Relaxed crystal structures

NbFeCo4Al2 (P4/mmm), relaxed in r2SCAN:
{"group": "P4/mmm", "cell": {"a": 4.112, "c": 5.846}, "sites": [["Nb", "1a", 0, 0, 0], ["Al", "1c", 0.5, 0.5, 0], ["Fe", "1d", 0.5, 0.5, 0.5], ["Al", "1b", 0, 0, 0.5], ["Co", "4i", 0, 0.5, 0.2571]]}

Nb2Co4AlSi (P4/mmm), relaxed in r2SCAN:
{"group": "P4/mmm", "cell": {"a": 4.166, "c": 5.913}, "sites": [["Nb", "1a", 0, 0, 0], ["Al", "1c", 0.5, 0.5, 0], ["Nb", "1d", 0.5, 0.5, 0.5], ["Si", "1b", 0, 0, 0.5], ["Co", "4i", 0, 0.5, 0.2566]]}

Nb2Co4GaGe (P4/mmm), relaxed in r2SCAN:
{"group": "P4/mmm", "cell": {"a": 4.195, "c": 5.93}, "sites": [["Nb", "1a", 0, 0, 0], ["Ga", "1c", 0.5, 0.5, 0], ["Nb", "1d", 0.5, 0.5, 0.5], ["Ge", "1b", 0, 0, 0.5], ["Co", "4i", 0, 0.5, 0.2525]]}

Nb4Co8Al3Si (Pm-3m), relaxed in r2SCAN:
{"group": "Pm-3m", "cell": {"a": 5.917}, "sites": [["Si", "1a", 0, 0, 0], ["Al", "3c", 0, 0.5, 0.5], ["Nb", "1b", 0.5, 0.5, 0.5], ["Nb", "3d", 0.5, 0, 0], ["Co", "8g", 0.2467, 0.2467, 0.2467]]}

Nb4Co8Ga3Si (Pm-3m), relaxed in r2SCAN:
{"group": "Pm-3m", "cell": {"a": 5.908}, "sites": [["Si", "1a", 0, 0, 0], ["Ga", "3c", 0, 0.5, 0.5], ["Nb", "1b", 0.5, 0.5, 0.5], ["Nb", "3d", 0.5, 0, 0], ["Co", "8g", 0.2457, 0.2457, 0.2457]]}

Nb3Co6Ga2Si (Immm), relaxed in r2SCAN:
{"group": "Immm", "cell": {"a": 4.172, "b": 12.51, "c": 5.908}, "sites": [["Si", "2a", 0, 0, 0], ["Ga", "4g", 0, 0.3345, 0], ["Nb", "2c", 0.5, 0.5, 0], ["Nb", "4h", 0, 0.3309, 0.5], ["Co", "4j", 0.5, 0, 0.239], ["Co", "8l", 0, 0.1625, 0.244]]}

Nb3MoCo8Al4 (Pm-3m), relaxed in r2SCAN:
{"group": "Pm-3m", "cell": {"a": 5.918}, "sites": [["Mo", "1a", 0, 0, 0], ["Nb", "3c", 0, 0.5, 0.5], ["Al", "1b", 0.5, 0.5, 0.5], ["Al", "3d", 0.5, 0, 0], ["Co", "8g", 0.2472, 0.2472, 0.2472]]}

Nb4Co8Al3Si (I4/mmm), relaxed in r2SCAN:
{"group": "I4/mmm", "cell": {"a": 5.917, "c": 11.83}, "sites": [["Si", "2a", 0, 0, 0], ["Al", "2b", 0, 0, 0.5], ["Al", "4d", 0, 0.5, 0.25], ["Nb", "4c", 0, 0.5, 0], ["Nb", "4e", 0, 0, 0.2516], ["Co", "16m", 0.2456, 0.2456, 0.1233]]}

Nb4Co8Al3Si (P4/mmm), relaxed in r2SCAN:
{"group": "P4/mmm", "cell": {"a": 4.185, "c": 11.83}, "sites": [["Si", "1a", 0, 0, 0], ["Nb", "1c", 0.5, 0.5, 0], ["Nb", "2g", 0, 0, 0.2483], ["Al", "2h", 0.5, 0.5, 0.2496], ["Al", "1b", 0, 0, 0.5], ["Nb", "1d", 0.5, 0.5, 0.5], ["Co", "4i", 0, 0.5, 0.1203], ["Co", "4i", 0, 0.5, 0.3733]]}
